Relaxed surfaces of Sr2Cu2O5 (Pbam)

Miller indices refer to the conventional cell with roughly a = 5.4 Å, b = 10.8 Å, c = 3.7 Å. A slab's termination, or an adsorbate's site, needn't be the most stable one. Unless it was free, the lattice is the bulk crystal's, which may come from another functional.

A (010) slab (4 Cu, 10 O and 4 Sr atoms), relaxed in r2SCAN:
18
Lattice="3.6952 0 0 0 5.4815 0 0 0 25.9071" pbc="T T F"
O 0 2.483 8.055
Sr 1.848 1.199 8.81
Cu 0 3.944 9.019
O 1.848 4.114 9.163
O 0 5.467 10.217
O 1.848 1.645 11.279
Cu 0 1.435 11.531
Sr 1.848 4.322 11.73
O 0 2.815 12.74
O 0 0.074 13.167
Sr 1.848 1.582 14.177
Cu 0 4.175 14.376
O 1.848 4.386 14.628
O 0 2.727 15.69
O 1.848 1.373 16.744
Cu 0 1.204 16.888
Sr 1.848 3.94 17.097
O 0 5.224 17.852

A (010) slab (8 Cu, 20 O and 8 Sr atoms), relaxed in r2SCAN:
36
Lattice="6.6107 0 0 2.4797 6.128 0 0 0 26.2981" pbc="T T F"
O 8.966 6.044 7.932
O 6.701 2.38 8.699
O 4.72 5.319 8.699
Cu 1.119 0.754 8.921
Cu 5.797 3.908 9.12
Sr 4.635 0.831 9.236
Sr 2.509 3.985 9.236
O 2.33 1.571 10.041
O 6.94 4.679 10.298
O 4.596 3.098 10.553
O 0.077 0.052 10.701
Sr 6.877 2.386 11.697
Sr 4.791 5.48 11.697
Cu 3.444 2.321 11.807
Cu 8.005 5.396 11.874
O 4.661 0.925 12.074
O 2.606 3.974 12.074
O 2.273 1.532 13.149
O 6.818 4.596 13.149
O 6.495 2.139 14.224
O 4.419 5.218 14.224
Cu 5.631 3.796 14.424
Cu 1.102 0.743 14.491
Sr 4.279 0.678 14.601
Sr 2.234 3.712 14.601
O 4.468 3.012 15.597
O 9.04 6.094 15.745
O 6.695 4.513 16
O 2.215 1.493 16.257
Sr 6.521 2.233 17.062
Sr 4.516 5.207 17.062
Cu 7.838 5.284 17.178
Cu 3.426 2.31 17.378
O 4.455 0.684 17.599
O 2.305 3.873 17.599
O 4.67 3.148 18.366

A (130) slab (16 Cu, 40 O and 16 Sr atoms), relaxed in r2SCAN:
72
Lattice="3.6952 0 0 0 19.728 0 0 0 26.9692" pbc="T T F"
O 1.848 0.57 7.674
Cu 0 0.181 7.909
Sr 1.848 10.015 8.086
O 0 8.183 8.198
O 0 18.086 8.506
Sr 1.848 6.382 8.552
Cu 0 16.264 8.609
O 1.848 12.454 8.809
O 0 4.663 8.9
O 1.848 16.353 8.971
Cu 0 12.657 9.119
O 0 14.511 9.198
O 0 10.799 9.425
Sr 1.848 2.768 9.491
O 0 0.962 9.612
O 1.848 8.417 10.077
Cu 0 8.633 10.07
Sr 1.848 18.75 10.111
O 1.848 5.337 10.723
Cu 0 5.021 10.772
Sr 1.848 14.614 10.888
O 0 2.989 11.344
Sr 1.848 10.993 11.399
O 0 12.745 11.413
Cu 0 1.162 11.61
O 1.848 1.223 11.948
O 0 9.122 11.896
O 1.848 17.05 12
O 0 19.007 12.007
Cu 0 17.096 12.331
Sr 1.848 7.317 12.517
O 0 5.475 12.551
O 0 15.278 12.605
Sr 1.848 3.67 13.09
Cu 0 13.276 13.166
O 1.848 12.96 13.265
O 1.848 9.886 13.704
Cu 0 9.57 13.803
Sr 1.848 19.176 13.88
O 0 7.568 14.364
O 0 17.371 14.418
Sr 1.848 15.529 14.452
Cu 0 5.75 14.638
O 1.848 1.895 15.021
O 0 3.839 14.962
O 1.848 5.796 14.969
O 0 13.724 15.073
Cu 0 1.956 15.359
O 0 0.129 15.625
O 0 10.101 15.556
Sr 1.848 11.853 15.57
Sr 1.848 8.232 16.081
O 1.848 17.509 16.246
Cu 0 17.825 16.197
Sr 1.848 4.096 16.858
Cu 0 14.213 16.899
O 1.848 14.429 16.892
O 0 2.156 17.357
Sr 1.848 0.35 17.478
O 0 12.047 17.544
O 0 8.335 17.772
Cu 0 10.189 17.85
O 1.848 6.493 17.998
O 0 18.183 18.069
O 1.848 10.392 18.161
Cu 0 6.582 18.36
Sr 1.848 16.464 18.417
O 0 4.76 18.464
O 0 14.663 18.771
Sr 1.848 12.831 18.884
Cu 0 2.937 19.06
O 1.848 2.548 19.295

A (111) slab (16 Cu, 40 O and 16 Sr atoms), relaxed in r2SCAN with the first 32 atoms held:
72
Lattice="6.6107 0 0 2.0655 11.3206 0 0 0 28.6288" pbc="T T F"
O 0.527 2.319 11.956
O 2.433 6.03 12.019
O 4.799 0.353 12.08
Cu 3.587 4.662 12.443
Sr 6.771 4.822 12.402
O 4.865 10.022 12.53
O 4.752 3.172 12.84
O 2.48 8.833 12.84
O 6.705 7.644 13.149
Cu 5.917 1.683 13.237
Sr 2.734 1.523 13.277
O 4.705 5.992 13.599
O 0.461 0.315 13.661
O 2.367 4.026 13.723
Cu 3.645 9.897 13.955
Sr 7.072 10.012 14.072
Sr 2.433 6.824 14.556
Cu 5.86 6.939 14.674
O 5.073 1.49 14.905
O 6.978 5.201 14.968
O 4.799 10.844 15.03
Cu 1.522 3.833 15.392
Sr 4.705 3.992 15.352
O 2.8 9.192 15.48
O 2.687 2.343 15.789
O 7.025 8.003 15.789
O 4.639 6.815 16.099
Sr 0.668 0.694 16.227
Cu 3.852 0.853 16.186
O 2.64 5.163 16.549
O 7.072 10.806 16.61
O 6.912 3.197 16.673
O 2.387 7.547 7.963
O 4.911 6.861 8.665
Sr 6.912 8.676 8.725
Cu 3.623 8.236 9.019
O 2.665 3.162 9.194
Sr 2.405 5.526 9.413
Cu 5.781 5.567 9.61
O 7.066 10.985 9.697
O 6.871 4.075 9.788
O 4.832 9.429 9.816
Sr 4.687 2.27 10.257
O 2.292 8.565 10.29
Cu 1.446 2.639 10.363
O 6.85 6.864 10.557
O 2.461 1.189 10.742
O 4.462 4.982 10.821
Cu 5.813 10.654 10.979
Sr 2.613 10.873 11.131
Sr 4.581 7.667 11.732
Cu 7.975 7.782 11.727
Cu 8.141 9.054 16.902
Sr 4.923 9.169 16.896
Sr 6.892 5.963 17.498
Cu 3.692 6.182 17.65
O 2.977 0.534 17.808
O 4.978 4.327 17.887
O 2.655 9.972 18.072
Cu 5.993 2.876 18.266
O 7.212 8.272 18.339
Sr 2.752 3.246 18.371
O 0.568 1.44 18.841
O 4.673 7.407 18.812
O 2.439 5.851 18.931
Cu 3.724 11.269 19.019
Sr 7.099 11.311 19.216
O 4.774 2.353 19.435
Cu 5.881 8.601 19.609
Sr 2.592 8.16 19.904
O 4.594 9.975 19.964
O 7.117 9.289 20.665

A (101) slab (16 Cu, 40 O and 16 Sr atoms), relaxed in r2SCAN with the first 30 atoms held:
72
Lattice="6.6107 0 0 0 10.8981 0 0 0 29.2516" pbc="T T F"
O 4.752 5.449 12.328
O 4.705 8.369 12.296
O 4.799 2.529 12.36
O 2.367 6.51 12.948
Sr 2.433 9.429 12.992
Cu 5.917 4.122 13.113
Cu 5.86 9.571 13.074
O 2.8 1.061 13.24
Sr 2.734 3.98 13.195
O 0.367 7.978 13.828
O 0.414 0 13.86
O 0.461 2.92 13.892
Sr 4.705 6.918 14.524
O 4.639 9.837 14.48
Cu 1.579 1.327 14.645
Cu 1.522 6.776 14.606
Sr 5.006 1.469 14.727
O 5.073 4.388 14.772
O 2.734 2.529 15.424
O 2.687 5.449 15.392
O 2.64 8.369 15.36
O 0.301 6.51 16.012
Sr 0.367 9.429 16.056
Cu 3.794 9.571 16.138
Cu 3.852 4.122 16.177
O 0.734 1.061 16.304
Sr 0.668 3.98 16.259
O 4.959 0 16.924
O 4.912 7.978 16.892
O 5.007 2.92 16.956
O 4.623 8.131 8.058
Sr 2.524 6.878 8.379
O 2.686 4.502 8.788
Cu 5.828 7.121 8.871
O 0.511 8.543 8.873
O 0.457 5.76 9.219
O 4.5 6.344 9.899
Sr 4.736 9.722 9.924
Sr 4.699 3.825 10.066
Cu 1.481 4.364 10.082
Cu 1.469 9.475 10.11
O 4.961 1.238 10.253
O 2.476 7.948 10.675
O 2.602 10.811 10.704
O 2.44 3.052 10.874
O 0.133 9.738 11.441
O 0.268 4.266 11.48
Cu 3.63 6.757 11.521
Cu 3.7 1.298 11.572
Sr 0.52 1.479 11.642
Sr 0.213 6.863 11.589
Sr 2.581 6.928 17.609
Cu 6.081 1.307 17.731
Sr 2.888 1.414 17.663
Cu 6.011 6.747 17.68
O 2.968 4.289 17.81
O 2.833 9.715 17.771
O 0.661 8.501 18.378
O 0.499 5.362 18.548
O 0.625 2.499 18.577
O 4.75 6.687 18.999
Cu 1.632 4.026 19.142
Sr 5.013 9.274 19.186
Cu 1.62 9.813 19.17
Sr 4.975 4.273 19.328
O 5.211 0.895 19.352
O 2.644 0.311 20.032
Cu 3.884 1.672 20.38
O 2.59 3.094 20.379
O 0.415 9.951 20.464
Sr 0.577 1.429 20.872
O 5.089 2.682 21.194
